Relaxed surfaces of Ba5YO6 (C2/m)

Miller indices refer to the conventional cell with roughly a = 6.7 Å, b = 11.6 Å, c = 6.7 Å, beta = 109.4°. A slab's termination, or an adsorbate's site, needn't be the most stable one. Unless it was free, the lattice is the bulk crystal's, which may come from another functional.

A (130) slab (20 Ba, 24 O and 4 Y atoms), relaxed in r2SCAN+rVV10 with the first 18 atoms held:
48
Lattice="6.5359 0 0 3.2406 10.921 0 0 0 29.2672" pbc="T T F"
O 2.035 2.606 12.132
O 7.373 6.469 12.566
O 6.374 9.621 12.564
Ba 1.071 0.322 13.256
Ba 6.509 3.958 13.264
Y 5.41 7.601 13.26
O 4.447 5.581 13.956
O 3.447 8.733 13.954
O 5.545 1.675 14.388
Ba 3.241 2.964 14.885
Ba 2.142 6.609 14.879
Ba 7.58 10.247 14.882
O 6.374 7.898 15.376
O 1.936 0.84 15.81
O 7.472 3.992 15.809
Y 6.509 1.972 16.504
Ba 5.41 5.614 16.501
Ba 4.312 9.251 16.508
Ba 8.321 10.397 7.876
Ba 3.554 3.047 7.966
O 5.585 1.743 8.572
O 2.516 1.126 9.18
O 1.779 4.149 9.416
O 7.426 8.713 9.373
Ba 6.578 6.025 9.856
Ba 5.124 9.515 9.896
Y 0.703 2.25 9.987
O 5.459 3.631 10.918
O 6.544 0.184 10.977
Ba 4.165 1.283 11.152
O 4.549 7.274 11.201
Ba 3.271 4.955 11.424
Ba 8.653 8.608 11.575
O 4.508 3.145 17.232
O 8.705 10.799 17.18
O 3.349 6.981 17.62
Ba 3.279 1.043 18.15
Ba 2.112 4.589 18.376
O 0.844 2.221 18.598
Ba 7.768 8.42 18.615
O 6.41 6.103 18.841
O 5.339 9.334 18.86
Y 4.541 7.261 19.468
Ba 5.58 3.789 20.057
O 3.663 5.422 20.327
Ba 3.835 10.794 20.282
O 2.966 8.379 20.553
Ba 2.521 6.582 22.17

A (130) slab (30 Ba, 36 O and 6 Y atoms), relaxed in r2SCAN+rVV10 with the first 18 atoms held:
72
Lattice="6.5359 0 0 3.2406 10.921 0 0 0 35.7554" pbc="T T F"
O 6.374 7.898 15.376
O 1.936 0.84 15.81
O 7.472 3.992 15.809
Y 6.509 1.972 16.504
Ba 5.41 5.614 16.501
Ba 4.312 9.251 16.508
O 4.545 3.104 17.198
O 8.786 10.873 17.2
O 3.348 6.967 17.632
Ba 3.241 0.979 18.123
Ba 2.142 4.618 18.126
Ba 7.58 8.256 18.129
O 0.936 2.269 18.62
O 6.275 6.132 19.054
O 5.275 9.284 19.053
Y 4.312 7.264 19.748
Ba 9.749 10.906 19.745
Ba 5.41 3.621 19.752
Ba 7.952 10.244 7.64
Ba 3.404 3.046 7.974
O 5.401 1.58 8.298
O 2.317 1.063 9.111
O 7.231 8.718 9.368
O 1.571 4.047 9.459
Y 6.92 2.123 9.717
Ba 6.446 6.002 9.778
Ba 4.908 9.481 9.826
O 5.254 3.505 10.716
O 6.393 0.289 10.981
Ba 3.919 1.197 11.133
O 4.395 7.267 11.207
Ba 3.137 4.901 11.393
Ba 8.513 8.62 11.535
O 7.264 6.405 12.443
O 2.187 2.647 12.523
O 6.262 9.633 12.555
Ba 6.4 3.861 13.102
Y 5.317 7.57 13.201
Ba 0.994 0.34 13.255
O 4.397 5.554 13.97
O 3.365 8.712 14.024
O 5.528 1.66 14.459
Ba 2.074 6.565 14.742
Ba 7.543 10.273 14.816
Ba 3.238 2.982 14.851
O 3.329 5.242 20.42
O 8.867 8.393 20.421
O 4.462 1.344 20.935
Ba 2.14 2.618 21.432
Ba 7.585 6.286 21.406
Ba 6.486 9.91 21.395
O 5.283 7.562 21.816
O 0.881 0.511 22.368
O 6.442 3.65 22.39
Ba 4.382 5.215 22.901
Ba 3.233 8.981 22.913
Y 5.421 1.62 23.126
O 3.48 2.799 23.826
O 7.667 10.496 23.75
O 2.287 6.632 24.022
Ba 2.198 0.683 24.691
Ba 7.6 4.25 24.843
Ba 6.681 8.058 24.991
O 6.325 1.875 25.161
O 5.323 5.764 25.278
O 4.264 9.014 25.289
Y 3.456 6.94 25.857
Ba 4.508 3.496 26.518
Ba 9.23 10.455 26.694
O 2.597 5.127 26.797
O 8.39 8.051 26.938
Ba 7.982 6.301 28.598

A (31-2) slab (30 Ba, 36 O and 6 Y atoms), relaxed in r2SCAN+rVV10 with the first 27 atoms held:
72
Lattice="8.4721 0 0 -2.6319 13.444 0 0 0 27.7118" pbc="T T F"
Ba 4.163 8.285 11.626
O 4.497 5.585 11.68
Ba 4.195 2.931 11.966
O 3.893 0.277 12.252
Ba 1.594 11.02 12.306
Ba 1.629 5.662 12.644
O 1.671 2.642 12.84
O 1.673 8.318 12.782
Y 1.665 0.302 12.983
O -0.972 11.407 13.125
O -0.974 5.731 13.183
Ba -0.93 8.386 13.321
O 7.91 0.328 13.713
Ba 7.577 3.028 13.659
Ba 4.976 11.118 13.999
Ba 5.008 5.763 14.339
O 4.674 8.464 14.285
Ba 5.042 0.406 14.677
O 5.087 3.061 14.815
O 2.452 10.829 14.873
Y 2.447 8.49 15.016
O 2.439 0.474 15.216
O 2.441 6.15 15.158
Ba 2.483 3.13 15.354
O 0.22 8.515 15.746
Ba -0.114 11.216 15.693
Ba -0.083 5.861 16.032
Ba 4.907 12.683 6.972
Ba 5.505 8.069 8.006
O 5.193 10.636 8.258
Ba 5.838 3.141 8.383
O 3.186 12.914 8.776
O 5.706 5.57 8.869
O 3.259 8.38 9.221
Y 3.185 10.702 9.215
Ba 3.224 5.444 9.27
Ba 3.331 0.11 9.387
O 3.557 2.809 9.498
Ba 0.665 8.086 9.517
O 1.003 10.728 9.825
Ba 0.867 2.816 10.158
O 0.54 5.558 10.315
Ba -1.717 10.989 10.381
O 6.737 8.003 10.664
O 0.976 0.16 10.838
O 6.765 3.23 10.845
Y 6.74 5.612 10.874
Ba 6.877 0.267 11.081
O 4.081 10.996 11.204
O -0.303 3.195 16.25
Ba -0.07 0.54 16.369
O 5.859 11.243 16.706
Ba 5.735 8.521 16.835
Y 5.839 3.201 17.114
O 5.815 5.61 17.104
O 3.146 8.588 17.169
O 5.829 0.88 17.274
Ba 3.197 11.257 17.612
O 3.579 3.29 17.658
Ba 3.246 5.98 17.785
O 0.446 11.571 18.206
Ba 3.437 0.675 18.485
O 0.584 6.023 18.488
Ba 0.803 8.731 18.568
O 0.908 0.592 18.766
Ba 0.94 3.368 18.779
Y -1.819 11.426 18.779
O -1.561 9.271 18.88
O 6.918 3.358 19.069
O 4.673 11.922 19.451
Ba 6.773 5.765 19.564
Ba 7.127 0.816 19.969

A (241) slab (30 Ba, 36 O and 6 Y atoms), relaxed in r2SCAN+rVV10 with the first 26 atoms held:
72
Lattice="8.4721 0 0 0.9465 14.6637 0 0 0 26.6702" pbc="T T F"
Ba 5.173 10.972 11.314
Ba 8.555 9.305 11.628
Ba 3.464 7.638 11.941
O 6.031 8.527 12.119
O 0.974 6.509 12.188
Ba 6.843 5.97 12.251
O 3.975 5.015 12.409
Y 1.748 4.3 12.56
O 7.993 3.585 12.711
O 2.521 2.09 12.932
Ba 5.125 2.63 12.868
O 5.937 0.073 13.001
Ba 8.503 0.961 13.178
Ba 4.36 13.958 13.492
Ba 7.742 12.291 13.805
O 1.836 13.18 13.983
Ba 2.648 10.622 14.115
O 5.252 11.162 14.052
O 8.252 9.667 14.273
Y 6.025 8.952 14.424
O 3.798 8.238 14.575
Ba 0.93 7.283 14.732
O 6.799 6.743 14.795
O 1.742 4.725 14.865
Ba 4.309 5.614 15.042
Ba 7.691 3.947 15.356
Ba 7.595 0.251 7.529
Ba 4.368 12.714 8.001
Ba 7.913 11.214 8.376
O 6.8 13.597 8.478
O 1.948 11.645 8.631
Ba 5.856 7.898 8.664
O 4.806 10.268 8.826
O 8.931 8.857 9.127
Y 2.632 9.603 9.089
Ba 0.876 6.274 9.273
O 3.42 7.379 9.321
Ba 4.225 4.654 9.644
O 6.667 5.642 9.711
Ba 7.653 3.041 10.061
O 8.016 0.416 10.204
Ba 2.67 1.433 10.218
O 1.755 3.953 10.334
O 5.176 1.933 10.426
Y 6.814 14.29 10.626
O 4.558 13.621 10.706
Ba 1.755 12.794 10.864
O 7.684 12.072 11.022
O 2.609 10.09 11.217
O 8.414 1.29 15.723
Ba 2.465 2.22 15.782
O 5.13 3.175 15.756
O 4.238 14.23 16.017
Ba 5.961 0.471 16.137
O 8.168 12.811 16.328
Y 1.853 13.586 16.335
O 2.58 11.342 16.57
O 6.018 9.331 16.655
Ba 5.105 11.857 16.727
Ba 8.559 10.373 17.08
O 1.079 7.675 17.29
Ba 3.539 8.587 17.331
O 4.339 5.914 17.639
Ba 6.906 6.999 17.679
Y 5.123 3.693 17.878
O 7.327 4.377 17.858
O 1.22 0.053 18.171
O 2.96 3.075 18.188
O 5.698 1.632 18.389
Ba 1.885 5.364 18.354
Ba 8.18 1.883 18.756
Ba 3.381 0.68 19.13
